Relaxed structures from a DFT study of interstitial C at the coincidence interface of Al-terminated θ-CuAl2(001) with TiN(001)

They can include metastable forms and reference structures, such as a clean host or a free molecule. Learned potentials proposed many of the starting structures, and made any amorphous part.

A slab (Al48CCu24N32Ti32), relaxed in r2SCAN with the first 28 atoms held:
137
Lattice="6.0007 6.0007 0 -6.0007 6.0007 0 0 0 34.26" pbc="T T F"
N 0.001 3.001 12.831
N -2.999 6.002 12.831
N 3.002 6.001 12.831
N 0.001 9.002 12.831
N 0.001 0.001 12.852
Ti 1.492 1.51 12.868
N -2.999 3.001 12.852
N 3.002 3.001 12.852
Ti -4.491 4.51 12.868
Ti -1.49 4.492 12.868
Ti 1.51 4.51 12.868
N 0.001 6.001 12.852
Ti -1.508 7.493 12.868
Ti 1.492 7.511 12.868
Ti 4.493 7.492 12.868
Ti -1.49 10.493 12.868
Cu 0.001 0.001 14.768
Cu -2.999 3.001 14.768
Cu 3.002 3.001 14.768
Cu 0.001 6.001 14.768
Al 0.996 2.006 15.966
Al -0.994 3.996 15.966
Al -3.994 5.006 15.966
Al 2.007 5.006 15.966
Al -2.004 6.997 15.966
Al 3.997 6.996 15.966
Al 0.996 8.007 15.966
Al -0.994 9.997 15.966
N -1.499 1.501 6.492
N 1.502 1.501 6.493
N -4.499 4.501 6.492
N -1.498 4.501 6.494
N 1.502 4.501 6.493
N 4.502 4.501 6.494
N -1.499 7.502 6.492
N 1.502 7.501 6.494
Ti -2.999 3.001 6.655
Ti 0.002 3.001 6.654
Ti -5.999 6.001 6.655
Ti -2.999 6.001 6.654
Ti 0.001 6.002 6.656
Ti 3.002 6.001 6.654
Ti -2.999 9.001 6.656
Ti 0.001 9.002 6.654
N 0.001 0.001 8.643
N -2.999 3.001 8.643
N 0.002 3.001 8.631
N 3.002 3.001 8.643
N -2.999 6.001 8.63
N 0.002 6.001 8.643
N 3.002 6.001 8.631
N 0.002 9.002 8.63
Ti -1.499 1.5 8.662
Ti 1.501 1.501 8.661
Ti -4.498 4.502 8.662
Ti -1.498 4.5 8.661
Ti 1.502 4.502 8.663
Ti -1.499 7.501 8.662
Ti 1.502 7.502 8.662
Ti -1.498 10.501 8.662
Ti 0.001 3.001 10.745
Ti -2.999 6.001 10.745
Ti 3.002 6.001 10.744
Ti 0.002 9.002 10.744
N 1.5 1.502 10.803
Ti -2.999 3.002 10.752
N -4.498 4.503 10.802
N -1.497 4.5 10.802
N 1.503 4.503 10.803
Ti -5.999 6.001 10.752
Ti 0.001 6.002 10.751
N -1.5 7.5 10.803
N 1.5 7.503 10.803
N 4.5 7.5 10.803
Ti -2.999 9.001 10.752
N -1.497 10.5 10.803
Cu -2.997 3.003 17.176
Cu 3.002 3.003 17.169
Cu -5.998 6.002 17.176
Cu 0.003 6 17.17
Al -0.949 8.047 18.346
Al -0.952 2.045 18.361
Al 0.954 3.953 18.356
Al -2.043 5.049 18.357
Al 3.964 5.043 18.356
Al -3.95 6.961 18.356
Al 2.043 6.967 18.354
Al 0.953 9.954 18.356
Cu -2.998 3.007 19.573
Cu 3.004 3.005 19.561
Cu -5.992 6.001 19.572
Cu 0.006 6.002 19.561
Al 0.966 2.042 20.747
Al -0.954 3.961 20.748
Al 2.047 5.042 20.728
Al -2.022 6.976 20.732
Al 0.967 8.042 20.748
Al -0.953 9.965 20.746
Al -3.951 5.047 20.751
Al 3.975 6.974 20.757
Cu 0.01 5.999 21.945
Cu -2.993 9.006 21.946
Cu -2.997 3.006 21.964
Cu -5.989 6 21.962
Al 0.959 3.952 23.136
Al -2.035 5.036 23.143
Al -3.958 6.961 23.139
Al 2.066 6.961 23.15
Al -0.938 8.057 23.132
Al -0.976 2.019 23.18
Al 3.967 5.059 23.15
Al 0.968 9.962 23.173
Cu 3.012 3.011 24.331
Cu 0.019 6.005 24.329
Cu -2.995 3 24.38
Cu -5.991 5.999 24.376
Al -2.066 6.922 25.447
Al 0.969 2.063 25.487
Al -0.926 3.958 25.488
Al -3.964 5.026 25.55
Al 2.076 5.068 25.549
Al -0.959 9.99 25.547
Al 3.963 6.949 25.6
Al 0.996 8.03 25.552
Cu -0.004 6.005 26.742
Cu -2.98 8.981 26.739
Cu -0.003 0.039 26.876
Cu -2.945 2.982 26.882
Al -0.639 2.345 27.723
Al -0.959 8.025 27.743
Al -2.034 5.102 27.763
Al -3.889 6.955 27.761
Al 0.914 9.896 27.784
Al 1.99 7.023 27.944
Al 4.09 4.923 27.98
Al 1.236 4.222 28.172
C 2.516 5.462 28.919
